Relaxed structures: ZnSe/Hg0.1875Mg0.8125S on GaAs(001)

Each layer is strained to the substrate's lattice, and an alloy is one quasirandom cell.

A superlattice of the two layers (Hg4Mg20S24Se24Zn24), relaxed in r2SCAN:
96
Lattice="7.9917 0 0 0 7.9917 0 0 0 34.2043" pbc="T T T"
Zn 0 0 0.647
Zn 3.996 0 0.648
Zn 0 3.996 0.654
Zn 3.996 3.996 0.665
Se 1.997 0 2.065
Se 5.994 0 2.065
Se 1.995 3.996 2.074
Se 5.997 3.996 2.074
Zn 1.996 1.995 3.483
Zn 5.996 1.995 3.483
Zn 1.996 5.996 3.483
Zn 5.996 5.996 3.483
Se 0 1.998 4.899
Se 3.996 1.998 4.896
Se 0 5.994 4.899
Se 3.996 5.994 4.896
Zn 0 0 6.313
Zn 3.996 0 6.311
Zn 0 3.996 6.314
Zn 3.996 3.996 6.312
Se 1.998 0 7.727
Se 5.994 0 7.727
Se 1.998 3.996 7.731
Se 5.994 3.996 7.731
Zn 1.996 1.995 9.146
Zn 5.996 1.995 9.146
Zn 1.996 5.996 9.146
Zn 5.996 5.996 9.146
Se 0 1.994 10.566
Se 3.996 1.99 10.559
Se 0 5.997 10.566
Se 3.996 6.002 10.559
Zn 0 0 11.991
Zn 3.996 0 11.989
Zn 0 3.996 11.977
Zn 3.996 3.996 11.958
Se 1.998 0 13.407
Se 5.993 0 13.407
Se 2.007 3.996 13.381
Se 5.985 3.996 13.381
Zn 2.014 2.007 14.811
Zn 5.977 2.007 14.811
Zn 2.014 5.984 14.811
Zn 5.978 5.984 14.811
Se 3.996 2.002 16.245
Se 0 2.081 16.201
Se 0 5.91 16.201
Se 3.996 5.99 16.245
Hg 0 0 17.822
Mg 3.996 0 17.805
Mg 3.996 3.996 17.819
Mg 0 3.996 17.881
S 2.094 0 19.32
S 5.898 0 19.32
S 2.019 3.996 19.259
S 5.973 3.996 19.259
Mg 2.039 2.009 20.693
Mg 5.953 2.009 20.693
Mg 2.039 5.982 20.693
Mg 5.953 5.982 20.693
S 0 2.001 22.013
S 0 5.991 22.013
S 3.996 2.004 22.16
S 3.996 5.987 22.16
Hg 0 0 23.61
Mg 3.996 0 23.564
Hg 0 3.996 23.619
Mg 3.996 3.996 23.566
S 2.086 0 25.088
S 5.906 0 25.088
S 2.091 3.996 25.08
S 5.901 3.996 25.08
Mg 2.028 2.001 26.479
Mg 5.964 2.001 26.479
Mg 2.028 5.99 26.479
Mg 5.964 5.99 26.479
S 0 2.079 27.825
S 0 5.912 27.825
S 3.996 2 27.931
S 3.996 5.991 27.931
Hg 0 0 29.327
Mg 3.996 0 29.326
Mg 0 3.996 29.335
Mg 3.996 3.996 29.344
S 2.075 0 30.822
S 5.916 0 30.822
S 1.993 3.996 30.75
S 5.999 3.996 30.75
Mg 2.001 2.017 32.185
Mg 5.991 2.017 32.185
Mg 2.001 5.975 32.185
Mg 5.991 5.975 32.185
S 0 2.001 33.581
S 3.996 2.008 33.591
S 0 5.991 33.581
S 3.996 5.984 33.591
